Relaxed point defects in ZnN2Be2 (R-3m)

Each is one defect in a periodic cell, named by the atoms that it adds and removes. Nearby atoms may have rearranged, and its site needn't be the most stable one. Unless it was free, the lattice is the bulk crystal's, which may come from another functional.

One N vacancy (Be50N49Zn25), relaxed in r2SCAN:
124
Lattice="-7.4432 -4.2973 5.7728 0 8.5946 5.7728 -7.4432 4.2973 -5.7728" pbc="T T T"
Zn -7.443 4.297 -5.7
Be -11.929 1.707 -2.145
Be -8.984 1.709 -2.141
Be -5.903 1.709 -2.141
Be -2.957 1.707 -2.145
Be -10.455 4.257 -2.141
Be -4.431 4.257 -2.141
Be -8.914 6.926 -2.141
Be -5.972 6.926 -2.141
Be -7.443 9.477 -2.145
Be -7.443 4.297 -2.002
N -7.443 2.606 -1.89
N -8.908 5.143 -1.89
N -5.979 5.143 -1.89
N -10.43 2.573 -1.807
N -4.457 2.573 -1.807
N -7.443 7.746 -1.807
Zn -7.443 2.546 -0.042
Zn -10.458 2.556 0.011
Zn -4.428 2.556 0.011
Zn -8.96 5.173 -0.042
Zn -5.926 5.173 -0.042
Zn -7.443 7.779 0.011
N -11.88 -0.004 1.83
N -8.929 -0.001 1.827
N -5.958 -0.001 1.827
N -3.006 -0.004 1.83
N -13.387 2.606 1.83
N -10.425 2.576 1.824
N -7.443 2.573 1.778
N -4.462 2.576 1.824
N -1.499 2.606 1.83
N -11.908 5.16 1.827
N -8.936 5.159 1.778
N -5.95 5.159 1.778
N -2.978 5.16 1.827
N -10.423 7.733 1.827
N -7.443 7.74 1.824
N -4.464 7.733 1.827
N -8.95 10.291 1.83
N -5.936 10.291 1.83
Be -7.443 0.855 2.144
Be -8.93 3.439 2.128
Be -5.956 3.439 2.128
Be -10.424 6.019 2.144
Be -7.443 6.014 2.128
Be -4.462 6.019 2.144
Be -10.386 0.861 2.158
Be -4.5 0.861 2.158
Be -13.132 1.013 2.213
Be -1.755 1.013 2.213
Be -11.89 3.466 2.158
Be -2.996 3.466 2.158
Be -8.947 8.564 2.158
Be -5.939 8.564 2.158
Be -7.443 10.866 2.213
Be -7.443 -2.609 3.618
Be -8.923 -0.012 3.633
Be -5.963 -0.012 3.633
Be -10.419 2.579 3.621
Be -7.443 2.578 3.613
Be -4.467 2.579 3.621
Be -11.915 5.17 3.633
Be -8.932 5.157 3.613
Be -5.954 5.157 3.613
Be -2.972 5.17 3.633
Be -10.435 7.734 3.633
Be -7.443 7.734 3.621
Be -4.452 7.734 3.633
Be -13.424 7.75 3.618
Be -1.462 7.75 3.618
N -8.928 3.44 3.926
N -5.958 3.44 3.926
N -7.443 6.012 3.926
N -8.927 -1.723 3.953
N -5.959 -1.723 3.953
N -10.424 0.855 3.963
N -7.443 0.865 3.952
N -4.462 0.855 3.963
N -11.915 3.437 3.963
N -2.971 3.437 3.963
N -13.399 6.022 3.953
N -10.416 6.014 3.952
N -4.471 6.014 3.952
N -1.487 6.022 3.953
N -11.915 8.593 3.953
N -8.934 8.6 3.963
N -5.953 8.6 3.963
N -2.971 8.593 3.953
Zn -8.931 3.438 5.749
Zn -5.955 3.438 5.749
Zn -7.443 6.015 5.749
Zn -8.868 -1.797 5.773
Zn -6.018 -1.797 5.773
Zn -10.397 0.857 5.782
Zn -7.443 0.856 5.773
Zn -4.489 0.857 5.782
Zn -11.899 3.459 5.782
Zn -2.987 3.459 5.782
Zn -10.423 6.018 5.773
Zn -4.463 6.018 5.773
Zn -13.434 6.11 5.773
Zn -1.453 6.11 5.773
Zn -12.008 8.579 5.773
Zn -8.945 8.576 5.782
Zn -5.941 8.576 5.782
Zn -2.878 8.579 5.773
N -7.443 0.859 7.594
N -8.939 3.434 7.564
N -5.947 3.434 7.564
N -10.42 6.016 7.594
N -7.443 6.025 7.564
N -4.466 6.016 7.594
Be -7.443 -0.834 7.931
Be -8.933 1.728 7.919
Be -5.953 1.728 7.919
Be -10.413 4.292 7.919
Be -7.443 4.297 7.921
Be -4.473 4.292 7.919
Be -11.887 6.863 7.931
Be -8.923 6.872 7.919
Be -5.963 6.872 7.919
Be -2.999 6.863 7.931
N -7.443 4.297 9.682
